Relaxed structures from a DFT study of the etch step *HfF5 + HCl(g) → *HfF5-Cl + H (on 1 O) (HCl splitting its H-Cl bond) on amorphous HfO2 with 6.7 F per nm²

They can include metastable forms and reference structures, such as a clean host or a free molecule. Learned potentials proposed many of the starting structures, and made any amorphous part.

A slab (ClF8H7Hf28O55), relaxed in r2SCAN+rVV10 with the first 49 atoms held:
99
Lattice="11.0452 0 0 -0.3012 10.8186 0 0 0 27.5" pbc="T T F"
H 3.936 6.808 6
O 4.147 7.473 6.655
H 0.503 1.544 7.021
H 2.618 3.776 7.005
O 1.034 0.885 7.479
O 1.971 3.436 7.627
H 6.892 8.544 7.691
O 1.544 9.102 7.869
O 9.528 8.735 8.066
Hf 3.057 7.979 8.209
H 4.377 10.627 8.22
O 2.018 6.307 8.3
O 4.565 9.685 8.312
O 6.901 8.257 8.61
Hf -0.088 9.996 8.559
O 10.165 4.413 8.75
Hf 2.333 1.742 8.914
O 4.261 1.958 8.916
Hf 1.026 4.792 8.981
H 6.879 6.044 8.958
O 9.872 0.572 9.287
O 6.962 5.309 9.578
O 7.571 2.533 9.751
Hf 8.725 8.243 9.782
O 1.72 0.124 9.932
Hf 5.617 9.168 10.042
O 1.548 3.061 10.13
Hf 8.717 4.309 10.109
O 3.958 7.954 10.117
Hf 5.618 2.347 10.356
O 9.403 6.454 10.389
O 10.53 9.066 10.431
O 5.564 0.263 10.567
Hf 8.797 1.012 10.78
O 7.66 9.826 10.836
O 0.983 5.385 10.872
O 5.046 4.194 10.951
O 6.887 7.56 10.973
O 9.74 2.813 11.215
Hf 6.206 5.764 11.69
O 1.466 8.172 11.661
Hf 0.733 10.249 11.7
Hf -0.152 6.857 11.828
Hf 0.517 3.438 11.92
O 7.726 4.499 11.956
O 4.279 2.079 12.061
O 6.846 1.814 12.203
Hf 3.387 7.977 12.179
O 5.192 9.052 12.168
O 9.945 0.186 12.269
O 0.974 1.496 12.354
O 4.177 6.145 12.356
O 10.301 5.041 12.625
O 2.767 10.196 12.585
Hf 5.164 0.324 12.651
Hf 7.39 8.706 12.746
Hf 4.039 3.961 12.813
O 9.409 8.115 12.826
O 2.054 4.091 13.187
O 6.844 6.848 13.389
O 6.707 10.459 13.521
Hf 7.388 3.182 13.604
O 5.775 4.4 13.653
O 0.412 9.892 13.733
O 0.41 6.836 13.944
Hf 10.735 1.061 14.002
O 2.988 8.093 14.233
O 8.803 1.784 14.329
O -0.029 3.144 14.252
O 3.806 2.717 14.536
O 4.45 0.112 14.552
Hf 10.289 5.108 14.614
O 8.297 4.765 14.695
Hf 10.127 8.609 14.777
Hf 2.229 10.111 14.754
O 7.865 8.666 14.923
O 1.543 1.174 15.025
O 6.412 1.91 14.975
Hf 1.936 3.282 15.119
Hf 7.791 0.242 15.187
Hf 7.492 6.602 15.241
O 3.328 5.161 15.359
Hf 1.925 6.862 15.396
O 9.514 10.515 15.355
O 9.488 6.815 15.625
F 5.483 7.123 15.779
Hf 4.645 1.599 15.921
O 0.878 5.025 15.881
O 0.967 8.61 15.862
F 3.359 0.022 16.642
F 6.42 0.179 16.72
F 5.229 3.501 16.783
Hf 4.645 5.481 16.771
F 2.879 2.642 16.865
F 6.78 5.532 16.889
F 3.184 7.045 17.045
H -0.101 4.408 17.128
Cl 9.845 3.768 17.507
F 4.215 5.257 18.599

A slab (ClF8H7Hf28O55), relaxed in r2SCAN+rVV10 with the first 49 atoms held:
99
Lattice="11.0452 0 0 -0.3012 10.8186 0 0 0 27.5" pbc="T T F"
H 3.936 6.808 6
O 4.147 7.473 6.655
H 0.503 1.544 7.021
H 2.618 3.776 7.005
O 1.034 0.885 7.479
O 1.971 3.436 7.627
H 6.892 8.544 7.691
O 1.544 9.102 7.869
O 9.528 8.735 8.066
Hf 3.057 7.979 8.209
H 4.377 10.627 8.22
O 2.018 6.307 8.3
O 4.565 9.685 8.312
O 6.901 8.257 8.61
Hf -0.088 9.996 8.559
O 10.165 4.413 8.75
Hf 2.333 1.742 8.914
O 4.261 1.958 8.916
Hf 1.026 4.792 8.981
H 6.879 6.044 8.958
O 9.872 0.572 9.287
O 6.962 5.309 9.578
O 7.571 2.533 9.751
Hf 8.725 8.243 9.782
O 1.72 0.124 9.932
Hf 5.617 9.168 10.042
O 1.548 3.061 10.13
Hf 8.717 4.309 10.109
O 3.958 7.954 10.117
Hf 5.618 2.347 10.356
O 9.403 6.454 10.389
O 10.53 9.066 10.431
O 5.564 0.263 10.567
Hf 8.797 1.012 10.78
O 7.66 9.826 10.836
O 0.983 5.385 10.872
O 5.046 4.194 10.951
O 6.887 7.56 10.973
O 9.74 2.813 11.215
Hf 6.206 5.764 11.69
O 1.466 8.172 11.661
Hf 0.733 10.249 11.7
Hf -0.152 6.857 11.828
Hf 0.517 3.438 11.92
O 7.726 4.499 11.956
O 4.279 2.079 12.061
O 6.846 1.814 12.203
Hf 3.387 7.977 12.179
O 5.192 9.052 12.168
O 9.945 0.186 12.268
O 0.975 1.497 12.354
O 4.18 6.146 12.36
O 10.298 5.042 12.611
O 2.769 10.195 12.584
Hf 5.157 0.321 12.651
Hf 7.389 8.705 12.745
Hf 4.037 3.961 12.811
O 9.405 8.122 12.822
O 2.05 4.102 13.192
O 6.869 6.834 13.381
O 6.7 10.459 13.518
Hf 7.388 3.178 13.608
O 5.777 4.396 13.647
O 0.411 9.895 13.733
O 0.4 6.855 13.934
Hf 10.733 1.061 14
O 2.974 8.09 14.235
O 8.797 1.777 14.34
O -0.043 3.142 14.253
O 3.795 2.735 14.541
O 4.442 0.126 14.553
Hf 10.299 5.13 14.596
O 8.314 4.731 14.748
Hf 10.121 8.611 14.776
Hf 2.224 10.112 14.76
O 7.852 8.664 14.924
O 1.533 1.177 15.031
O 6.408 1.913 14.992
Hf 1.917 3.302 15.131
Hf 7.785 0.228 15.188
Hf 7.481 6.59 15.24
O 3.328 5.174 15.403
Hf 1.909 6.854 15.401
O 9.511 10.512 15.358
O 9.478 6.817 15.619
F 5.459 7.092 15.713
O 0.853 5.023 15.84
Hf 4.63 1.619 15.916
O 0.955 8.609 15.865
F 3.357 0.024 16.644
F 6.448 0.154 16.734
F 5.2 3.53 16.798
Hf 4.625 5.52 16.819
F 2.862 2.636 16.867
F 6.764 5.526 16.887
F 3.136 7.049 17.078
F 4.119 5.186 18.638
Cl 5.607 7.839 18.862
H 4.96 6.941 19.52

A slab (ClF8H7Hf28O55), relaxed in r2SCAN+rVV10 with the first 49 atoms held:
99
Lattice="11.0452 0 0 -0.3012 10.8186 0 0 0 27.5" pbc="T T F"
H 3.936 6.808 6
O 4.147 7.473 6.655
H 0.503 1.544 7.021
H 2.618 3.776 7.005
O 1.034 0.885 7.479
O 1.971 3.436 7.627
H 6.892 8.544 7.691
O 1.544 9.102 7.869
O 9.528 8.735 8.066
Hf 3.057 7.979 8.209
H 4.377 10.627 8.22
O 2.018 6.307 8.3
O 4.565 9.685 8.312
O 6.901 8.257 8.61
Hf -0.088 9.996 8.559
O 10.165 4.413 8.75
Hf 2.333 1.742 8.914
O 4.261 1.958 8.916
Hf 1.026 4.792 8.981
H 6.879 6.044 8.958
O 9.872 0.572 9.287
O 6.962 5.309 9.578
O 7.571 2.533 9.751
Hf 8.725 8.243 9.782
O 1.72 0.124 9.932
Hf 5.617 9.168 10.042
O 1.548 3.061 10.13
Hf 8.717 4.309 10.109
O 3.958 7.954 10.117
Hf 5.618 2.347 10.356
O 9.403 6.454 10.389
O 10.53 9.066 10.431
O 5.564 0.263 10.567
Hf 8.797 1.012 10.78
O 7.66 9.826 10.836
O 0.983 5.385 10.872
O 5.046 4.194 10.951
O 6.887 7.56 10.973
O 9.74 2.813 11.215
Hf 6.206 5.764 11.69
O 1.466 8.172 11.661
Hf 0.733 10.249 11.7
Hf -0.152 6.857 11.828
Hf 0.517 3.438 11.92
O 7.726 4.499 11.956
O 4.279 2.079 12.061
O 6.846 1.814 12.203
Hf 3.387 7.977 12.179
O 5.192 9.052 12.168
O 9.945 0.186 12.268
O 0.975 1.498 12.355
O 4.179 6.145 12.359
O 10.299 5.042 12.612
O 2.768 10.195 12.585
Hf 5.159 0.322 12.651
Hf 7.389 8.705 12.745
Hf 4.037 3.962 12.811
O 9.404 8.121 12.822
O 2.05 4.103 13.194
O 6.866 6.834 13.383
O 6.701 10.459 13.518
Hf 7.389 3.179 13.608
O 5.777 4.397 13.646
O 0.41 9.895 13.733
O 0.4 6.856 13.935
Hf 10.732 1.06 14
O 2.975 8.091 14.235
O 8.797 1.776 14.34
O -0.044 3.142 14.254
O 3.796 2.737 14.541
O 4.441 0.127 14.552
Hf 10.301 5.131 14.597
O 8.315 4.731 14.747
Hf 10.12 8.61 14.776
Hf 2.225 10.111 14.758
O 7.852 8.662 14.925
O 1.532 1.177 15.031
O 6.408 1.914 14.991
Hf 1.916 3.299 15.131
Hf 7.784 0.229 15.188
Hf 7.478 6.588 15.24
O 3.337 5.18 15.405
Hf 1.911 6.855 15.402
O 9.509 10.511 15.359
O 9.477 6.816 15.62
F 5.466 7.1 15.732
O 0.858 5.023 15.839
Hf 4.631 1.62 15.917
O 0.954 8.608 15.865
F 3.358 0.022 16.644
F 6.445 0.161 16.735
F 5.201 3.525 16.803
Hf 4.621 5.517 16.83
F 2.863 2.632 16.866
F 6.763 5.514 16.883
F 3.133 7.055 17.08
F 4.045 5.14 18.622
Cl 5.569 7.716 18.911
H 4.826 6.873 19.544
